Relaxed structures from a DFT study of the aqueous equilibrium [Pd(C6H5N3)(H2O)3]²⁺ ⇌ [Pd(C6H4N3)(H2O)3]⁺ + H⁺; ligand, in any protonation state: benzotriazole

They can include metastable forms and fragments. Learned potentials proposed many of the starting structures.

A dissolved species (6 C, 11 H, 3 N, 3 O and 1 Pd atoms, charge +2, singlet), relaxed in B3LYP-D4 in a continuum of water:
24
pbc="F F F"
Pd 0.72 1.079 -1.756
C -1.38 -0.157 1.615
C -1.596 -1.038 2.687
C -0.723 -2.111 2.773
C 0.327 -2.31 1.834
C 0.541 -1.442 0.776
C -0.34 -0.35 0.684
N -0.44 0.695 -0.206
N -1.43 1.479 0.106
N -1.999 0.984 1.186
H -2.404 -0.88 3.403
H -0.842 -2.83 3.586
H 0.981 -3.177 1.955
H 1.342 -1.587 0.05
O -0.846 0.899 -3.069
O 2.369 1.279 -0.552
O 1.931 1.541 -3.372
H -2.805 1.465 1.591
H -1.467 1.649 -3.013
H -1.384 0.1 -2.915
H 2.219 1.872 0.208
H 2.662 0.431 -0.169
H 2.873 1.346 -3.214
H 1.69 1.065 -4.188

A dissolved species (6 C, 11 H, 3 N, 3 O and 1 Pd atoms, charge +2, singlet), relaxed in B3LYP-D4 in a continuum of water:
24
pbc="F F F"
Pd 1.255 -0.637 1.629
C -1.29 -0.452 -1.657
C -2.015 0.263 -2.623
C -1.922 1.644 -2.546
C -1.144 2.298 -1.55
C -0.43 1.592 -0.596
C -0.518 0.192 -0.67
N 0.039 -0.817 0.083
N -0.326 -1.985 -0.36
N -1.119 -1.783 -1.393
H -2.61 -0.243 -3.384
H -2.463 2.255 -3.272
H -1.113 3.39 -1.543
H 0.168 2.083 0.173
O 2.68 0.282 0.472
O 2.562 -0.494 3.229
O -0.119 -1.484 2.892
H 3.551 -0.151 0.549
H -0.972 -1.012 2.893
H 2.127 -0.628 4.091
H -1.515 -2.588 -1.883
H 2.486 0.316 -0.483
H 3.015 0.367 3.289
H -0.33 -2.408 2.659

A dissolved species (6 C, 11 H, 3 N, 3 O and 1 Pd atoms, charge +2, singlet), relaxed in B3LYP-D4 in a continuum of water:
24
pbc="F F F"
Pd -0.353 0.138 2.084
C 1.288 -0.111 -1.727
C 1.169 -0.218 -3.122
C -0.126 -0.293 -3.612
C -1.263 -0.266 -2.757
C -1.145 -0.16 -1.381
C 0.164 -0.081 -0.878
N 0.667 0.029 0.398
N 1.967 0.065 0.386
N 2.351 -0.019 -0.871
H 2.044 -0.239 -3.772
H -0.283 -0.377 -4.689
H -2.257 -0.33 -3.205
H -2.01 -0.139 -0.717
O -1.483 0.236 3.816
O -1.069 1.97 1.493
O 0.288 -1.719 2.67
H -1.443 1.101 4.264
H 1.255 -1.765 2.79
H -1.598 2.417 2.179
H -0.369 2.6 1.243
H 0.071 -2.412 2.019
H -1.215 -0.423 4.482
H 3.349 -0.005 -1.091

A dissolved species (6 C, 11 H, 3 N, 3 O and 1 Pd atoms, charge +2, singlet), relaxed in B3LYP-D4 in a continuum of water:
24
pbc="F F F"
Pd 0.536 -0.654 -1.95
C -1.583 0.764 1.342
C -1.672 1.142 2.691
C -0.505 1.018 3.43
C 0.706 0.535 2.861
C 0.793 0.16 1.53
C -0.385 0.286 0.774
N -0.68 0.019 -0.543
N -1.924 0.29 -0.807
N -2.475 0.733 0.305
H -2.603 1.51 3.123
H -0.513 1.297 4.486
H 1.591 0.46 3.497
H 1.716 -0.212 1.083
O -0.598 -2.358 -2.096
O 1.587 1.106 -1.876
O 1.788 -1.416 -3.412
H 1.928 1.328 -0.989
H -0.127 -3.074 -2.561
H 1.65 -1 -4.283
H -3.461 1 0.302
H 2.366 1.095 -2.462
H 2.734 -1.299 -3.209
H -0.866 -2.73 -1.235

A dissolved species (6 C, 11 H, 3 N, 3 O and 1 Pd atoms, charge +2, singlet), relaxed in B3LYP-D4 in a continuum of water:
24
pbc="F F F"
Pd -1.547 -0.808 -1.193
C 1.083 0.156 1.883
C 2.155 0.893 2.411
C 2.716 1.833 1.561
C 2.238 2.04 0.237
C 1.181 1.312 -0.285
C 0.607 0.357 0.572
N -0.432 -0.531 0.414
N -0.614 -1.233 1.495
N 0.278 -0.833 2.378
H 2.516 0.731 3.427
H 3.554 2.437 1.915
H 2.723 2.796 -0.383
H 0.806 1.463 -1.298
O 0.095 -1.451 -2.238
O -3.181 -0.031 -0.225
O -2.761 -1.108 -2.844
H -2.741 -0.358 -3.467
H -0.099 -2.226 -2.798
H -4.018 -0.408 -0.556
H 0.296 -1.269 3.302
H 0.854 -1.707 -1.682
H -2.515 -1.892 -3.369
H -3.193 -0.162 0.741

A dissolved species with 12 outer waters (6 C, 35 H, 3 N, 15 O and 1 Pd atoms, charge +2, singlet), relaxed in B3LYP-D4 in a continuum of water:
60
pbc="F F F"
Pd 1.645 -0.867 0.425
C -0.936 0.858 3.242
C -1.32 1.263 4.532
C -0.435 0.951 5.553
C 0.788 0.263 5.314
C 1.168 -0.14 4.045
C 0.276 0.173 3.004
N 0.314 -0.057 1.655
N -0.748 0.431 1.082
N -1.506 0.979 2.007
H -2.257 1.791 4.711
H -0.68 1.243 6.576
H 1.442 0.049 6.163
H 2.102 -0.667 3.849
O 0.482 -2.536 0.363
O 2.804 0.796 0.645
O 2.859 -1.613 -1.083
H 2.254 1.625 0.844
H -0.386 -2.361 -0.109
H 2.226 -1.767 -1.841
H -2.428 1.357 1.692
H 3.304 0.966 -0.198
H 3.427 -0.869 -1.409
H 0.893 -3.318 -0.118
O 1.343 2.883 1.207
H 0.844 3.181 0.399
H 1.877 3.645 1.475
O 0.087 3.639 -1.07
H 0.644 3.156 -1.717
H -0.817 3.282 -1.221
O -0.677 0.329 -1.86
H -0.594 0.417 -0.887
H -1.355 1.013 -2.067
O 3.844 0.804 -1.801
H 3.078 1.219 -2.275
H 4.655 1.196 -2.157
O 0.993 -1.691 -3.034
H 1.343 -1.396 -3.889
H 0.406 -0.967 -2.728
O -4.154 -1.128 0.005
H -4.376 -1.624 0.808
H -3.338 -1.557 -0.345
O -1.769 -2.115 -1.026
H -1.498 -1.289 -1.484
H -1.632 -2.826 -1.689
O -2.398 2.461 -1.664
H -2.997 2.903 -2.284
H -2.958 2.175 -0.9
O -0.579 -3.923 -2.805
H -0.026 -3.153 -3.084
H -0.851 -4.371 -3.62
O -3.743 1.504 0.535
H -4.576 1.922 0.801
H -3.959 0.551 0.346
O 1.301 -4.677 -0.938
H 2.182 -4.606 -1.339
H 0.667 -4.582 -1.688
O 1.523 1.848 -2.746
H 0.793 1.231 -2.503
H 1.425 1.997 -3.699

A dissolved species (6 C, 10 H, 3 N, 3 O and 1 Pd atoms, charge +1, singlet), relaxed in B3LYP-D4 in a continuum of water:
23
pbc="F F F"
Pd 1.762 -0.759 1.088
C -1.783 -0.228 -1.062
C -2.798 0.585 -1.59
C -2.692 1.939 -1.314
C -1.622 2.474 -0.544
C -0.62 1.671 -0.023
C -0.721 0.296 -0.298
N 0.071 -0.777 0.04
N -0.422 -1.88 -0.445
N -1.523 -1.569 -1.105
H -3.615 0.17 -2.181
H -3.453 2.622 -1.699
H -1.595 3.551 -0.361
H 0.205 2.07 0.568
O 3.537 -0.667 2.193
O 2.872 -1.222 -0.65
O 0.819 -0.285 2.74
H -0.133 -0.227 2.569
H 3.361 -0.566 3.145
H 3.801 -1.444 -0.463
H -2.057 -2.31 -1.563
H 2.521 -1.978 -1.153
H 4.085 -1.468 2.109

A dissolved species (6 C, 10 H, 3 N, 3 O and 1 Pd atoms, charge +1, singlet), relaxed in B3LYP-D4 in a continuum of water:
23
pbc="F F F"
Pd -2.062 -0.03 1.421
C 1.572 -0.236 -0.264
C 2.965 -0.44 -0.372
C 3.53 -0.232 -1.618
C 2.751 0.171 -2.743
C 1.386 0.378 -2.653
C 0.794 0.168 -1.388
N -0.496 0.28 -0.968
N -0.457 -0.039 0.308
N 0.724 -0.355 0.794
H 3.562 -0.745 0.49
H 4.605 -0.378 -1.752
H 3.254 0.319 -3.702
H 0.789 0.687 -3.513
O -3.78 -0.074 2.607
O -0.866 -0.6 2.994
O -3.107 0.543 -0.254
H -4.515 0.463 2.261
H -3.632 0.235 3.518
H 0.03 -0.7 2.581
H -1.106 -1.471 3.359
H -3.538 1.413 -0.161
H -2.402 0.646 -0.944

A dissolved species (6 C, 10 H, 3 N, 3 O and 1 Pd atoms, charge +1, singlet), relaxed in B3LYP-D4 in a continuum of water:
23
pbc="F F F"
Pd 0.989 -1.646 -1.609
C -0.228 1.488 0.577
C -0.293 2.814 1.058
C -1.23 3.074 2.042
C -2.092 2.058 2.552
C -2.041 0.755 2.092
C -1.09 0.473 1.087
N -0.789 -0.681 0.431
N 0.179 -0.348 -0.397
N 0.563 0.911 -0.368
H 0.367 3.591 0.667
H -1.318 4.086 2.445
H -2.812 2.325 3.329
H -2.7 -0.023 2.482
O 1.816 -3.022 -2.945
O 2.149 -0.108 -2.33
O -0.319 -3.034 -0.84
H 2.758 -2.865 -3.139
H 1.759 -3.946 -2.641
H 1.9 0.662 -1.756
H 3.104 -0.254 -2.206
H -0.8 -2.531 -0.133
H 0.128 -3.779 -0.398

A dissolved species (6 C, 10 H, 3 N, 3 O and 1 Pd atoms, charge +1, singlet), relaxed in B3LYP-D4 in a continuum of water:
23
pbc="F F F"
Pd -2.015 0.147 1.484
C 1.485 -0.457 -0.378
C 2.763 -1 -0.635
C 3.424 -0.53 -1.756
C 2.851 0.456 -2.613
C 1.601 0.998 -2.374
C 0.912 0.527 -1.235
N -0.311 0.845 -0.727
N -0.427 0.094 0.348
N 0.589 -0.698 0.618
H 3.201 -1.754 0.021
H 4.416 -0.92 -1.997
H 3.423 0.789 -3.483
H 1.162 1.752 -3.03
O -3.711 0.251 2.702
O -2.749 1.606 0.233
O -1.09 -1.247 2.679
H -3.573 -0.15 3.578
H -4.481 -0.209 2.323
H -3.585 1.352 -0.2
H -2.066 1.672 -0.482
H -1.577 -2.09 2.723
H -0.242 -1.434 2.199

A dissolved species with 12 outer waters (6 C, 34 H, 3 N, 15 O and 1 Pd atoms, charge +1, singlet), relaxed in B3LYP-D4 in a continuum of water:
59
pbc="F F F"
Pd 0.69 0.997 -0.406
C -3.447 1.469 -0.871
C -4.641 2.204 -0.77
C -4.514 3.506 -0.313
C -3.253 4.069 0.034
C -2.075 3.347 -0.066
C -2.196 2.024 -0.526
N -1.273 1.032 -0.739
N -1.867 -0.047 -1.173
N -3.159 0.194 -1.265
H -5.604 1.77 -1.038
H -5.408 4.125 -0.213
H -3.22 5.102 0.387
H -1.104 3.768 0.196
O 2.732 0.787 -0.055
O 1.024 0.84 -2.445
O 0.393 1.118 1.565
H -0.358 1.699 1.763
H 2.939 1.095 0.87
H 1.914 0.446 -2.754
H -3.806 -0.592 -1.555
H 0.331 0.336 -2.902
H 2.824 -0.218 -0.046
O 2.266 -2.449 2.568
H 1.34 -2.12 2.534
H 2.752 -1.793 3.122
O -3.974 -3.124 0.515
H -3.632 -2.377 1.07
H -3.212 -3.711 0.392
O -4.75 -1.922 -1.79
H -4.484 -2.454 -2.556
H -4.486 -2.453 -0.991
O 3.592 -0.53 4.067
H 3.356 0.278 3.548
H 4.555 -0.606 3.99
O -0.125 -2.317 -0.645
H -0.778 -1.688 -1.016
H -0.418 -3.199 -0.923
O 2.599 -1.852 -0.059
H 2.592 -2.121 0.898
H 1.67 -1.988 -0.353
O -3.044 -1.067 2.071
H -2.06 -1.182 2.094
H -3.185 -0.196 1.67
O 3.29 -0.012 -3.347
H 3.59 -0.888 -2.996
H 3.895 0.645 -2.929
O -0.323 -1.44 2.031
H -0.272 -1.827 1.129
H -0.052 -0.49 1.901
O 2.78 1.566 2.501
H 1.795 1.509 2.305
H 2.969 2.491 2.722
O 4.163 -2.371 -2.227
H 3.869 -3.187 -2.659
H 3.637 -2.314 -1.392
O 4.674 1.81 -1.789
H 4.488 2.734 -2.017
H 4 1.571 -1.115

A dissolved species with 12 outer waters (6 C, 34 H, 3 N, 15 O and 1 Pd atoms, charge +1, singlet), relaxed in B3LYP-D4 in a continuum of water:
59
pbc="F F F"
Pd -0.605 -0.143 -0.946
C 3.208 -0.664 -2.197
C 4.594 -0.936 -2.149
C 5.277 -0.903 -3.352
C 4.622 -0.609 -4.585
C 3.266 -0.34 -4.646
C 2.556 -0.37 -3.426
N 1.243 -0.156 -3.145
N 1.141 -0.313 -1.841
N 2.266 -0.613 -1.215
H 5.095 -1.16 -1.206
H 6.35 -1.108 -3.365
H 5.215 -0.599 -5.502
H 2.763 -0.115 -5.589
O -2.456 0.022 -0.036
O 0.226 -0.819 0.802
O -1.365 0.538 -2.713
H -3.074 0.678 -0.467
H -2.389 0.338 0.922
H 1.119 -1.159 0.604
H -0.306 -1.575 1.255
H -1.58 1.535 -2.597
H -0.606 0.469 -3.338
O -4.117 1.956 -0.83
H -4.336 2.28 0.084
H -4.961 1.752 -1.262
O -2.284 -1.231 4.003
H -1.831 -1.817 3.349
H -1.68 -1.174 4.759
O -4.358 2.72 1.748
H -3.685 2.095 2.11
H -5.184 2.502 2.207
O 0.209 1.792 1.895
H 1.059 2.019 2.347
H 0.34 0.876 1.576
O -3.242 -2.642 0.174
H -3.112 -1.677 0.033
H -4.118 -2.724 0.581
O -2.348 0.974 2.412
H -2.333 0.227 3.064
H -1.449 1.376 2.432
O 0.213 -4.968 2.268
H -0.146 -5.532 2.972
H 0.228 -5.538 1.483
O -1.171 -2.64 1.927
H -0.71 -3.509 2.034
H -1.943 -2.784 1.322
O -1.944 2.984 -2.183
H -2.773 2.784 -1.692
H -1.262 3.161 -1.487
O 0.06 3.386 -0.348
H 0.888 3.222 -0.825
H 0.104 2.795 0.444
O 3.655 0.241 1.185
H 3.858 -0.58 1.658
H 3.088 -0.039 0.432
O 2.729 2.237 2.833
H 2.899 1.968 3.749
H 3.098 1.507 2.276
